Relaxed surfaces of PbSrCa2Se3S (P4/mmm)

Miller indices refer to the conventional cell with roughly a = 6.0 Å, c = 6.0 Å. A slab's termination, or an adsorbate's site, needn't be the most stable one. Unless it was free, the lattice is the bulk crystal's, which may come from another functional.

A (100) slab (6 Ca, 3 Pb, 3 S, 9 Se and 3 Sr atoms), relaxed in r2SCAN with the first 8 atoms held:
24
Lattice="6.0309 0 0 0 6.0561 0 0 0 30.5403" pbc="T T F"
Pb 0 0 13.756
S 3.015 0 13.756
Se 0 3.028 13.756
Ca 3.015 3.028 13.756
Se 0 0 16.784
Ca 3.015 0 16.784
Sr 0 3.028 16.784
Se 3.015 3.028 16.784
Se 0 3.028 7.594
Pb 0 0 7.777
Ca 3.015 3.028 7.878
S 3.015 0 7.954
Se 0 0 10.674
Sr 0 3.028 10.662
Ca 3.015 0 10.753
Se 3.015 3.028 10.807
S 3.015 0 19.741
Ca 3.015 3.028 19.779
Pb 0 0 19.874
Se 0 3.028 19.852
Ca 3.015 0 22.515
Se 3.015 3.028 22.735
Sr 0 3.028 22.885
Se 0 0 22.962

A (110) slab (6 Ca, 3 Pb, 3 S, 9 Se and 3 Sr atoms), relaxed in r2SCAN:
24
Lattice="6.0309 0 0 0 8.5646 0 0 0 28.247" pbc="T T F"
Se 0 2.2 7.656
Ca 3.015 2.277 8.165
Sr 0 0.021 9.781
Pb 0 4.121 9.814
Se 3.015 0.023 9.895
S 3.015 4.166 10.06
Se 0 2.196 11.896
Ca 3.015 6.414 11.952
Se 0 6.492 12
Ca 3.015 2.103 12.055
Sr 0 4.314 14.123
Se 3.015 4.289 14.123
Pb 0 8.481 14.123
S 3.015 8.537 14.123
Ca 3.015 2.103 16.192
Se 0 6.492 16.247
Ca 3.015 6.414 16.295
Se 0 2.196 16.351
S 3.015 4.166 18.187
Se 3.015 0.023 18.352
Pb 0 4.121 18.433
Sr 0 0.021 18.466
Ca 3.015 2.277 20.082
Se 0 2.2 20.591

A (001) slab (6 Ca, 3 Pb, 3 S, 9 Se and 3 Sr atoms), relaxed in r2SCAN with the first 8 atoms held:
24
Lattice="6.0561 0 0 0 6.0561 0 0 0 30.4772" pbc="T T F"
Pb 0 0 13.731
Se 3.028 0 13.731
Se 0 3.028 13.731
Sr 3.028 3.028 13.731
S 0 0 16.746
Ca 3.028 0 16.746
Ca 0 3.028 16.746
Se 3.028 3.028 16.746
Sr 3.028 3.028 7.647
Se 3.028 0 7.758
Se 0 3.028 7.758
Pb 0 0 7.909
S 0 0 10.689
Ca 3.028 0 10.677
Ca 0 3.028 10.677
Se 3.028 3.028 10.699
Pb 0 0 19.827
Se 3.028 0 19.774
Se 0 3.028 19.774
Sr 3.028 3.028 19.803
Ca 3.028 0 22.677
Ca 0 3.028 22.677
S 0 0 22.751
Se 3.028 3.028 22.929

A (201) slab (8 Ca, 4 Pb, 4 S, 12 Se and 4 Sr atoms), relaxed in r2SCAN with the first 16 atoms held:
32
Lattice="6.0561 0 0 0 13.4968 0 0 0 27.5775" pbc="T T F"
Ca 0 1.336 11.759
Se 3.028 1.336 11.759
S 0 8.085 11.759
Ca 3.028 8.085 11.759
Se 0 4.031 13.112
Sr 3.028 4.031 13.112
Pb 0 10.779 13.112
Se 3.028 10.779 13.112
Ca 0 6.726 14.465
Se 3.028 6.726 14.465
S 0 13.474 14.465
Ca 3.028 13.474 14.465
Pb 0 2.672 15.818
Se 3.028 2.672 15.818
Se 0 9.421 15.818
Sr 3.028 9.421 15.818
Se 3.028 0.418 7.688
Pb 0 0.423 7.905
Ca 3.028 2.778 9.223
S 0 2.728 9.323
Sr 3.028 12.281 10.184
Se 0 12.256 10.289
Se 3.028 5.537 10.38
Pb 0 5.497 10.548
Ca 0 12.233 16.892
Ca 3.028 5.223 17.044
S 0 5.358 17.012
Se 3.028 12.165 17.116
Se 0 1.262 18.598
Sr 3.028 1.342 18.576
Ca 0 4.051 19.366
Se 3.028 4.203 19.7
